Relaxed structures: amorphous Ta57Si34Nb9 oxide

A learned potential made each cell by melting and quenching, and DFT then relaxed it at 0 K.

A cell of the glass, with its volume free (Nb3O70Si10Ta17), relaxed in r2SCAN+rVV10:
100
Lattice="11.21 0 0 0 11.21 0 0 0 11.21" pbc="T T T"
Si 7.056 3.968 0.184
Si 4.989 0.045 0.359
O 7.71 2.524 0.531
O 8.057 5.169 0.53
O 2.061 10.658 0.473
Ta 0.145 2.635 0.71
O 11.028 9.3 0.709
O 3.028 6.098 0.798
O 4.665 9.69 0.762
O 6.512 0.118 0.991
O 5.637 4.12 1.005
Ta 6.222 8.645 1.116
Ta 8.261 0.87 1.248
O 5.539 6.963 1.175
O 4.093 0.978 1.303
O 8.196 8.272 1.253
O 10.08 1.512 1.403
Ta 9.763 4.997 1.506
O 1.72 2.065 1.605
Nb 4.501 5.336 1.851
O 10.351 6.761 1.865
Ta 9.862 8.605 1.948
Ta 2.438 0.383 2.106
O 11.199 3.967 2.185
O 9.033 10.482 2.537
O 0.728 10.895 2.724
O 3.284 4.197 2.756
O 8.696 4.145 2.86
O 6.539 9.339 2.919
O 7.835 1.392 3.164
O 5.268 5.845 3.431
O 3.32 10.648 3.604
O 10.415 8.754 3.803
O 3.252 1.81 3.902
Ta 10.56 10.968 4.041
Ta 7.209 10.694 4.062
O 10.821 1.62 4.203
Si 3.001 3.421 4.166
O 6.239 3.522 4.177
O 5.651 0.513 4.291
Ta 8.027 3.103 4.316
Si 4.049 0.514 4.591
O 1.451 3.566 4.611
O 8.898 10.943 5.02
Si 0.133 2.821 5.167
O 10.017 3.777 5.228
Ta 5.626 5.164 5.23
O 4.045 3.966 5.254
O 6.766 6.965 5.333
O 10.291 6.587 5.377
O 0.364 10.219 5.446
O 1.737 7.529 5.515
O 7.767 4.708 5.566
O 6.868 9.657 5.622
O 4.173 6.45 5.682
Ta 0.01 8.303 5.672
O 8.114 1.972 5.872
O 3.876 0.506 6.179
Ta 9.422 5.354 6.432
Si 2.795 6.672 6.443
O 0.445 2.159 6.594
Nb 7.374 8.071 6.6
O 9.385 8.834 6.597
O 1.993 5.356 6.974
O 5.737 4.891 7.18
O 8.418 6.573 7.423
Nb 8.162 0.969 7.491
O 6.258 0.719 7.611
O 0.392 8.451 7.553
O 10.709 4.863 7.728
O 10.297 0.314 7.804
O 3.199 7.463 7.84
O 5.96 7.948 7.822
Ta 4.403 0.535 8.08
Si 1.064 4.833 8.212
O 4.245 9.847 8.155
O 4.336 2.515 8.3
Ta 10.276 9.623 8.279
O 2.374 0.704 8.385
Ta 0.76 1.525 8.397
Si 4.497 8.306 8.426
O 8.172 10.276 8.449
O 8.445 2.21 8.635
O 1.432 3.327 8.637
Ta 5.124 4.105 8.713
O 3.893 5.17 9.547
O 1.3 5.83 9.47
O 0.44 10.26 9.545
O 9.426 8.687 9.721
O 6.607 3.957 9.837
O 4.869 0.429 10.019
O 4.382 7.785 9.951
Si 8.176 9.731 10.017
O 0.262 1.721 10.235
Ta 2.804 6.715 10.264
O 6.802 9.082 10.493
O 1.783 8.261 10.618
Si 1.058 9.663 10.912
O 8.729 10.936 10.961
O 10.393 4.13 11.104

A cell of the glass, with its volume free (Nb3O70Si10Ta17), relaxed in r2SCAN+rVV10:
100
Lattice="11.073 0 0 0 11.073 0 0 0 11.073" pbc="T T T"
O 0.723 9.806 0.303
O 9.874 4.928 0.437
O 1.482 4.953 0.361
Ta 2.067 8.439 0.388
O 5.846 9.085 0.358
O 4.386 0.263 0.479
O 3.292 6.715 0.656
Ta 10.498 0.092 0.876
O 0.072 2.26 0.853
Ta 5.032 7.536 1.027
O 9.13 9.88 1.192
Ta 9.332 2.937 1.308
Ta 8.393 6.146 1.444
O 3.447 9 1.419
O 6.408 6.042 1.463
O 8.928 1.194 1.649
Ta 5.769 4.108 1.748
Si 4.359 1.114 1.829
O 2.914 1.868 1.793
O 5.552 2.223 1.813
O 7.884 4.188 1.904
O 1.156 7.306 1.865
O 3.987 4.74 2.038
Ta 2.271 5.547 1.993
O 7.925 7.848 2.226
O 0.423 0.329 2.427
Ta 1.251 2.125 2.604
O 9.926 6.285 2.6
Si 8.671 9.217 2.598
O 1.487 4.023 2.697
O 5.072 7.396 2.966
O 10.34 3.008 3.091
O 4.464 0.316 3.233
O 10.137 8.912 3.284
O 5.777 4.248 3.739
Nb 0.042 7.4 3.664
O 7.787 9.988 3.699
O 1.901 6.17 4.002
O 1.694 1.8 4.363
Si 5.779 7.153 4.405
O 7.309 6.534 4.513
O 8.936 4.474 4.582
Si 10.061 3.339 4.67
O 1.291 8.524 4.695
Si 4.639 0.592 4.825
O 5.845 8.64 5.016
O 9.997 6.829 5.111
Si 6.931 9.841 5.079
O 4.545 2.173 5.189
Si 8.638 5.924 5.241
O 4.784 6.143 5.241
O 6.116 0.138 5.303
O 9.888 1.865 5.353
O 0.32 3.74 5.543
Ta 5.156 3.952 5.457
O 3.541 10.743 5.606
Ta 2.709 6.121 5.748
O 0.742 10.974 5.78
O 6.94 3.253 5.911
O 3.272 4.36 5.926
Nb 2.019 9.667 5.973
Ta 0.658 1.827 6.075
O 7.846 9.493 6.356
O 3.224 7.893 6.501
O 8.32 5.596 6.782
O 2.435 2.039 7.111
O 1.46 6.232 7.151
O 5.575 4.64 7.398
Ta 7.534 3.965 7.517
O 1.537 9.255 7.744
O 0.054 1.478 7.838
O 8.956 2.835 8.022
Si 7.679 9.508 7.971
Ta 2.371 7.59 8.393
O 8.392 10.905 8.415
O 8.263 8.067 8.474
O 6.585 2.53 8.646
O 3.744 6.275 8.555
O 6.174 9.573 8.602
Ta 3.25 1.977 8.749
O 4.38 0.506 8.869
O 7.253 5.443 9.041
O 9.848 5.992 9.021
O 3.794 3.685 9.191
Si 8.388 6.665 9.245
Ta 8.077 1.558 9.253
Ta 5.156 5.188 9.314
Si 0.257 1.855 9.373
O 0.194 3.504 9.429
O 1.786 1.492 9.832
O 3.118 8.728 9.832
O 1.163 7.012 9.862
O 10.217 0.882 10.101
Nb 0.109 5.215 10.159
Ta 5.435 10.491 10.153
O 5.428 6.757 10.349
O 6.873 0.494 10.435
O 8.488 2.76 10.684
O 8.388 6.994 10.848
O 5.565 4.176 10.926

A cell of the glass, with its volume free (Nb2O72Si11Ta18), relaxed in r2SCAN+rVV10:
103
Lattice="11.3896 0 0 0 11.3896 0 0 0 11.3896" pbc="T T T"
O 6.067 3.269 0.021
O 5.737 6.432 0.2
Ta 4.954 4.777 0.392
Ta 10.561 9.651 0.411
O 6.975 8.86 0.609
Si 2.55 7.152 0.69
O 10.533 7.703 0.684
O 5.044 0.858 0.969
O 0.49 10.774 1.089
Nb 0.789 1.309 1.168
O 3.344 5.873 1.366
O 2.428 1.694 1.453
O 1.839 7.922 1.9
O 9.243 9.54 1.925
O 4.991 4.32 2.244
O 5.346 9.679 2.341
O 10.992 1.876 2.507
Ta 5.669 0.218 2.648
O 7.267 7.027 2.552
Ta 7.142 8.988 2.596
O 6.377 2.02 2.876
O 2.413 10.264 3
O 7.388 10.936 2.982
O 2.177 4.143 3.197
Ta 3.695 5.184 3.319
O 11.298 8.728 3.366
Si 9.949 9.577 3.424
O 7.366 4.433 3.503
Ta 1.822 8.601 3.696
Si 7.084 5.996 3.785
O 3.223 7.021 3.874
O 10.2 11.093 3.878
Si 7.06 2.923 3.99
O 4.609 0.37 4.192
O 1.949 1.49 4.209
O 5.456 6.109 4.213
O 8.685 8.891 4.166
Ta 10.22 1.575 4.251
O 8.52 2.241 4.268
O 6.337 8.6 4.494
Ta 2.824 11.278 4.618
O 11.188 3.206 4.72
Ta 1.623 3.333 4.951
O 3.958 4.048 5.007
O 8.013 6.487 4.995
O 3.579 9.215 4.986
O 1.176 10.161 5.145
Ta 4.713 7.723 5.26
O 6.215 2.832 5.373
O 1.169 7.755 5.447
O 1.647 5.105 5.619
Ta 8.021 8.177 5.959
O 10.343 1.119 6.118
Si 5.123 3.741 6.144
O 9.944 8.819 6.396
O 2.912 0.225 6.49
O 1.75 2.476 6.627
O 3.559 6.931 6.588
Ta 0.347 9.228 6.644
O 5.977 4.981 6.741
O 6.134 7.567 6.677
O 7.465 9.879 6.662
Ta 1.674 6.474 6.919
O 7.74 1.077 7.114
O 11.105 5.974 7.131
O 9.31 3.717 7.252
O 4.34 3.137 7.455
O 8.414 6.91 7.482
Nb 9.399 1.937 7.555
Si 7.026 11.079 7.619
O 0.63 10.82 7.66
Ta 1.802 0.931 7.828
O 5.41 11.16 7.789
O 1.156 8.088 7.914
Ta 6.571 6.138 8.163
Ta 9.788 5.448 8.331
O 11.306 1.724 8.429
O 2.337 5.344 8.394
Ta 3.534 4.077 8.951
O 7.903 5.149 9.032
O 3.054 0.199 9.077
O 7.617 10.82 9.124
O 2.004 2.687 9.17
O 5.093 5.164 9.219
Si 4.654 11.342 9.23
O 10.967 4.182 9.304
O 6.175 7.662 9.309
O 8.984 1.655 9.413
Si 0.388 2.84 9.546
O 10.378 6.637 9.677
O 5.231 1.374 9.824
Si 8.359 0.389 10.193
O 5.007 10.08 10.182
O 0.122 8.971 10.276
Si 11.358 7.375 10.704
O 3.452 4.042 10.861
Ta 5.533 8.353 10.911
O 9.498 10.872 10.877
O 0.191 2.243 11.026
O 1.408 6.677 11.007
O 7.389 0.957 11.344
Si 5.925 1.66 11.265
O 3.677 8.034 11.333

A cell of the glass, with its volume free (Nb3O70Si10Ta17), relaxed in r2SCAN+rVV10:
100
Lattice="10.9203 0 0 0 10.9203 0 0 0 10.9203" pbc="T T T"
O 3.301 0.202 0.119
O 3.188 5.829 0.12
Si 10.792 1.554 0.31
O 0.238 5.445 0.254
O 7.339 4.041 0.451
Si 0.024 8.666 0.847
Nb 7.555 1.919 0.871
O 9.43 2.279 0.85
O 7.892 6.526 0.853
O 1.391 9.534 0.915
O 7.034 9.088 1.228
O 5.559 2.268 1.401
Ta 4.259 6.658 1.47
O 0.729 1.069 1.646
O 9.673 9.411 1.56
O 1.127 3.841 1.79
O 0.321 7.395 1.787
Nb 2.41 10.772 1.824
O 5.613 5.527 1.942
Ta 7.648 5.049 2.19
O 4.256 8.446 2.194
O 9.506 5.022 2.269
O 7.548 0.696 2.417
O 2.844 1.793 2.374
Ta 0.407 5.61 2.391
O 2.616 6.091 2.641
O 4.439 0.008 2.796
O 7.679 3.15 2.789
Ta 8.163 9.583 2.829
Ta 4.684 2.008 2.965
Ta 1.153 2.57 3.173
Si 4.848 9.417 3.378
O 10.229 2.258 3.527
O 1.976 10.036 3.478
O 3.982 3.656 3.681
O 6.415 9.35 3.672
O 8.78 8.121 3.867
Ta 8.512 1.722 3.964
O 7.267 5.577 3.986
O 1.261 4.351 4.079
O 10.662 6.297 4.12
O 8.911 10.809 4.183
Ta 2.998 5.241 4.39
O 4.708 6.187 4.444
O 5.864 1.859 4.556
O 3.93 9.099 4.644
O 1.877 1.878 4.8
Si 10.015 7.603 4.818
O 0.237 8.759 4.829
Si 6.084 5.659 5.094
O 2.191 6.931 5.181
Ta 2.102 8.988 5.24
O 8.638 2.316 5.713
O 5.772 4.208 5.773
Si 5.471 2.636 5.969
O 2.066 10.623 6.212
O 2.837 4.858 6.303
O 6.549 6.667 6.29
O 3.956 2.226 6.413
O 9.505 7.325 6.397
O 5.774 9.776 6.634
Ta 2.211 1.507 6.68
O 8.737 4.684 6.708
O 3.633 8.025 6.823
O 0.583 2.541 6.98
O 6.4 2.169 7.187
Ta 2.458 6.505 7.201
O 1.265 8.179 7.157
Ta 9.679 2.964 7.256
Ta 8.032 6.208 7.496
Ta 5.195 8.614 7.773
O 9.992 9.667 7.937
O 9.203 1.556 8.298
Ta 10.655 7.94 8.338
O 0.953 6.1 8.399
O 7.17 0.008 8.479
O 2.508 0.851 8.495
O 3.883 6.236 8.516
Si 6.348 1.376 8.577
O 6.718 7.721 8.653
O 10.014 4.085 8.786
O 7.189 5.068 8.815
O 9.242 6.769 8.842
O 4.196 9.648 9.037
O 4.901 1.214 9.207
O 2.516 4.122 9.212
Ta 8.938 10.66 9.225
Si 3.659 0.215 9.465
O 6.984 2.496 9.646
Ta 0.665 4.438 9.749
Si 3.702 5.106 9.681
Si 6.619 4.081 9.908
O 5.035 4.264 9.985
O 8.491 9.005 9.99
O 0.093 8.274 10.162
O 10.428 0.257 10.342
O 0.69 2.62 10.36
O 7.833 0.446 10.827
Nb 7.139 7.878 10.761
O 5.289 7.363 10.916

A cell of the glass, with its volume free (Nb3O70Si10Ta17), relaxed in r2SCAN+rVV10:
100
Lattice="11.237 0 0 0 11.237 0 0 0 11.237" pbc="T T T"
O 10.817 10.52 0.085
Ta 10.092 8.741 0.212
O 9.072 1.936 0.32
O 6.632 6.054 0.306
O 2.863 8.843 0.273
Ta 9.925 5.093 0.351
O 8.614 8.923 1.316
O 0.299 8.37 1.41
Si 1.635 5.476 1.466
O 0.025 5.616 1.751
Si 7.087 5.799 1.818
O 8.696 6.018 1.888
O 9.655 3.76 2.034
Ta 2.144 8.647 2.014
O 1.993 4.046 2.092
O 2.428 6.707 2.118
O 8.416 0.114 2.22
Ta 9.395 1.782 2.212
O 6.848 4.28 2.339
O 1.704 10.472 2.399
O 4.434 3.444 2.499
O 11.12 1.334 2.592
Si 8.075 9.829 2.596
O 6.254 6.833 2.743
O 6.494 9.57 2.853
O 2.603 1.704 3.093
Si 2.952 3.258 3.097
O 3.772 8.929 3.135
Si 5.738 3.74 3.38
Ta 9.942 5.225 3.469
Ta 1.279 0.49 3.76
Ta 5.522 8.185 3.806
O 10.32 7.006 3.874
O 8.897 9.301 3.889
O 8.69 2.05 3.996
O 1.327 8.399 4.039
O 6.136 2.355 4.118
O 0.167 4.387 4.25
O 5.382 4.909 4.435
O 11.076 10.63 4.507
O 2.86 3.881 4.641
Ta 10.635 8.793 4.563
O 8.621 4.817 4.739
O 4.037 7.058 4.671
Si 7.419 1.841 4.959
O 2.41 10.666 5.038
O 6.772 8.226 5.237
Nb 2.899 8.924 5.196
O 1.209 1.793 5.311
O 7.2 0.26 5.374
O 4.785 9.549 5.439
Ta 3.946 5.315 5.635
Ta 0.821 3.477 5.869
O 10.24 3.024 6.095
O 1.821 5.516 6.142
Ta 6.561 9.93 6.219
O 7.482 2.745 6.337
O 10.683 8.316 6.343
O 10.284 5.721 6.579
Ta 8.964 4.345 6.678
O 2.029 8.212 6.667
O 4.888 4.095 6.772
Nb 0.623 6.766 6.991
O 4.192 6.609 7.072
O 7.864 9.275 7.443
O 5.673 10.671 7.717
O 1.137 3.52 7.786
O 7.378 4.835 7.8
Ta 6.071 3.109 7.941
O 4.594 1.959 8.198
O 9.647 3.783 8.372
O 2.041 0.595 8.479
Si 3.907 6.395 8.638
O 0.638 6.126 8.661
O 3.201 4.953 8.777
O 7.588 2.092 8.931
Si 7.935 8.762 8.994
O 7.872 7.148 9.082
O 3.946 9.531 9.178
O 10.557 1.203 9.317
O 2.796 7.332 9.31
Si 5.361 10.31 9.29
O 5.304 6.602 9.379
Nb 1.563 4.368 9.488
O 1.234 9.396 9.499
Ta 3.349 1.324 9.551
O 5.792 4.007 9.553
Ta 9.224 2.525 9.724
Ta 6.893 5.623 9.702
O 9.312 9.191 9.706
O 6.643 9.442 9.77
Si 2.706 8.8 9.896
Ta 0.692 11.212 9.927
O 4.927 0.342 10.205
O 2.603 2.926 10.18
O 10.97 3.885 10.556
O 8.401 4.433 10.559
O 10.073 6.829 10.902
O 2.082 0.536 10.983
O 1.79 5.433 11.098

A cell of the glass, with its volume free (Nb3O70Si10Ta17), relaxed in r2SCAN+rVV10:
100
Lattice="11.0871 0 0 0 11.0871 0 0 0 11.0871" pbc="T T T"
O 9.366 6.435 0.046
Si 1.214 4.016 0.071
O 7.147 9.339 0.134
Nb 8.167 4.882 0.154
O 3.687 1.411 0.332
Si 7.514 10.904 0.422
Nb 0.042 6.767 0.567
O 6.399 4.369 0.664
Ta 0.42 1.284 0.761
O 2.384 9.272 0.915
O 0.825 5.176 1.211
O 1.701 2.838 1.315
O 11.042 10.428 1.396
O 9.004 4.011 1.466
O 9.915 1.682 1.621
O 5.93 7.431 1.586
O 1.939 0.52 1.944
Si 1.404 10.037 1.94
O 7.505 0.142 1.98
Ta 3.387 2.021 2.218
Si 6.039 4.005 2.208
O 10.811 7.616 2.201
O 4.473 3.593 2.287
O 4.843 0.933 2.726
O 6.96 2.768 2.746
Si 6.703 6.954 2.943
O 6.472 5.345 3.029
O 2.61 5.729 3.048
O 8.271 7.35 2.959
Ta 9.222 2.655 3.103
O 1.491 9.43 3.445
Ta 6.596 0.84 3.576
O 2.524 2.087 3.909
O 10.929 2.483 3.933
O 8.882 4.39 3.862
Ta 9.97 7.396 4.047
O 8.418 1.324 4.135
O 6.367 10.134 4.14
O 3.925 9.159 4.23
O 0.106 6.071 4.306
O 5.971 7.536 4.259
Nb 2.042 5.66 4.652
Si 2.414 9.061 4.695
Si 1.212 2.441 4.807
Si 5.446 8.97 4.763
O 5.828 1.7 5.21
O 1.502 3.943 5.318
O 8.82 6.539 5.357
O 1.976 7.638 5.425
O 10.597 8.564 5.41
Ta 8.093 4.843 5.48
O 3.779 5.667 5.506
O 6.224 4.63 5.556
O 1.123 1.356 6.021
O 2.02 9.91 6.043
O 8.942 3.286 6.128
Si 4.863 4.933 6.377
O 5.475 9.094 6.354
O 7.2 0.151 6.631
O 3.786 0.756 6.782
O 4.35 3.539 7.04
Ta 0.801 8.401 7
Ta 5.765 1.436 7.082
O 7.62 7.837 7.099
Ta 2.121 0.368 7.344
O 8.008 5.177 7.603
O 0.156 6.723 7.642
Ta 6.891 9.639 7.588
O 5.268 5.902 7.65
O 7.027 2.59 7.839
O 2.058 4.831 7.876
O 0.254 10.083 7.858
Ta 8.912 3.208 8.027
O 10.56 4.179 7.977
O 9.63 1.449 8.233
Ta 6.886 6.599 8.257
O 2.214 8.29 8.272
O 1.896 2.018 8.402
Si 0.569 5.292 8.365
O 5.663 10.948 8.444
O 8.632 9.752 8.489
Ta 3.102 3.371 8.625
O 4.585 2.061 8.945
O 6.049 8.36 8.934
Ta 9.953 10.961 9.131
O 2.916 10.638 9.155
O 8.481 3.777 9.827
O 0.61 5.344 9.989
Ta 4.612 0.482 10.124
Ta 2.712 8.791 10.133
O 0.423 0.3 10.167
O 6.917 6.452 10.204
O 2.711 3.96 10.362
O 3.93 7.384 10.422
O 0.928 7.973 10.508
O 8.885 0.137 10.687
O 0.151 2.863 10.652
O 4.582 9.69 10.776
O 6.326 0.732 10.866
Ta 5.764 8.071 10.89
